Relaxed structures: Fm-3m Xe(111) on P63/mmc MoSe2(0001)

4 cells of Xe(111) on 7 of MoSe2(0001), with [01-1] along [5-4-10]; the film is strained by +1.2% and +1.2% in the plane and −0.4% along its normal. The learned potential PET-MAD placed the film on the substrate, for up to three pairs of terminations. DFT then relaxed up to 6 Å on each side of the interface, with the rest of the substrate held and the rest of the film rigid, and the same atoms of each slab alone.

The interface (Mo28Se56Xe24), relaxed in r2SCAN+rVV10:
108
Lattice="-1.655 8.5995 0 -6.6199 -5.733 0 0 0 60.48" pbc="T T F"
Se -6.615 -1.911 7.834
Se -3.305 -1.911 7.834
Se -4.96 0.955 7.834
Se -1.65 0.955 7.834
Se -6.615 3.822 7.834
Se -3.305 3.822 7.834
Se -1.65 6.688 7.834
Mo -6.617 -3.823 9.488
Mo -4.962 -0.956 9.488
Mo -1.652 -0.956 9.488
Mo -6.617 1.91 9.488
Mo -3.307 1.91 9.488
Mo -4.962 4.777 9.488
Mo -1.652 4.777 9.488
Se -6.617 -1.912 11.137
Se -3.307 -1.912 11.137
Se -4.962 0.954 11.137
Se -1.653 0.954 11.137
Se -6.617 3.821 11.137
Se -3.308 3.821 11.137
Se -1.653 6.687 11.137
Se -6.62 -3.822 14.422
Se -4.965 -0.955 14.422
Se -1.655 -0.956 14.422
Se -6.62 1.911 14.422
Se -3.31 1.911 14.422
Se -4.965 4.777 14.422
Se -1.655 4.777 14.422
Mo -6.62 -1.911 16.081
Mo -3.31 -1.911 16.081
Mo -4.965 0.956 16.081
Mo -1.655 0.955 16.081
Mo -6.62 3.822 16.081
Mo -3.31 3.822 16.081
Mo -1.655 6.689 16.081
Se -6.62 -3.822 17.741
Se -4.965 -0.955 17.741
Se -1.655 -0.956 17.741
Se -6.62 1.911 17.741
Se -3.31 1.911 17.741
Se -4.965 4.777 17.741
Se -1.655 4.777 17.741
Se -6.62 -1.911 20.985
Se -3.31 -1.911 20.985
Se -4.965 0.956 20.985
Se -1.655 0.955 20.985
Se -6.62 3.822 20.985
Se -3.31 3.822 20.985
Se -1.655 6.689 20.985
Mo -6.62 -3.822 22.644
Mo -4.965 -0.955 22.644
Mo -1.655 -0.956 22.644
Mo -6.62 1.911 22.644
Mo -3.31 1.911 22.644
Mo -4.965 4.777 22.644
Mo -1.655 4.777 22.644
Se -6.62 -1.911 24.303
Se -3.31 -1.911 24.303
Se -4.965 0.956 24.303
Se -1.655 0.955 24.303
Se -6.62 3.822 24.303
Se -3.31 3.822 24.303
Se -1.655 6.689 24.303
Se -6.632 -3.822 27.592
Se -4.978 -0.96 27.593
Se -1.67 -0.958 27.593
Se -6.634 1.91 27.592
Se -3.323 1.909 27.587
Se -4.981 4.777 27.591
Se -1.667 4.777 27.59
Mo -4.978 0.952 29.247
Mo -1.669 0.953 29.248
Mo -3.324 3.82 29.245
Mo -1.669 6.687 29.25
Mo -6.634 -1.913 29.252
Mo -3.324 -1.914 29.253
Mo -6.634 3.819 29.25
Se -6.634 -3.822 30.905
Se -4.978 -0.955 30.91
Se -1.667 -0.955 30.908
Se -6.631 1.906 30.906
Se -3.324 1.91 30.896
Se -4.979 4.771 30.904
Se -1.673 4.778 30.902
Xe -7.015 -1.188 34.741
Xe -7.939 3.116 34.711
Xe -4.566 5.993 34.72
Xe -3.807 1.692 34.815
Xe -4.601 -0.677 38.334
Xe -1.301 2.196 38.342
Xe -5.469 3.63 38.313
Xe -2.137 6.482 38.305
Xe -5.466 -3.087 41.861
Xe -2.156 -0.22 41.861
Xe -6.293 1.213 41.861
Xe -2.984 4.079 41.861
Xe -7.121 -1.176 45.381
Xe -3.811 1.691 45.381
Xe -7.948 3.124 45.381
Xe -4.638 5.99 45.381
Xe -4.649 -0.702 48.971
Xe -1.339 2.165 48.971
Xe -5.476 3.598 48.971
Xe -2.166 6.464 48.971
Xe -5.457 -3.107 52.574
Xe -2.147 -0.241 52.574
Xe -6.285 1.193 52.574
Xe -2.975 4.059 52.574

The strained slab of Fm-3m Xe(111) alone (Xe24), relaxed in r2SCAN+rVV10:
24
Lattice="-1.655 8.5995 0 -6.6199 -5.733 0 0 0 32" pbc="T T F"
Xe -7.155 -1.201 7.056
Xe -3.845 1.665 7.064
Xe -7.978 3.102 7.064
Xe -4.668 5.97 7.063
Xe -2.18 6.463 10.65
Xe -4.662 -0.708 10.655
Xe -1.352 2.161 10.653
Xe -5.49 3.596 10.652
Xe -5.476 -3.097 14.232
Xe -2.166 -0.231 14.232
Xe -6.303 1.202 14.232
Xe -2.993 4.069 14.232
Xe -7.131 -1.187 17.752
Xe -3.821 1.68 17.752
Xe -7.958 3.113 17.752
Xe -4.648 5.98 17.752
Xe -4.658 -0.712 21.341
Xe -1.349 2.154 21.341
Xe -5.486 3.587 21.341
Xe -2.176 6.454 21.341
Xe -5.467 -3.118 24.945
Xe -2.157 -0.251 24.945
Xe -6.295 1.182 24.945
Xe -2.985 4.048 24.945
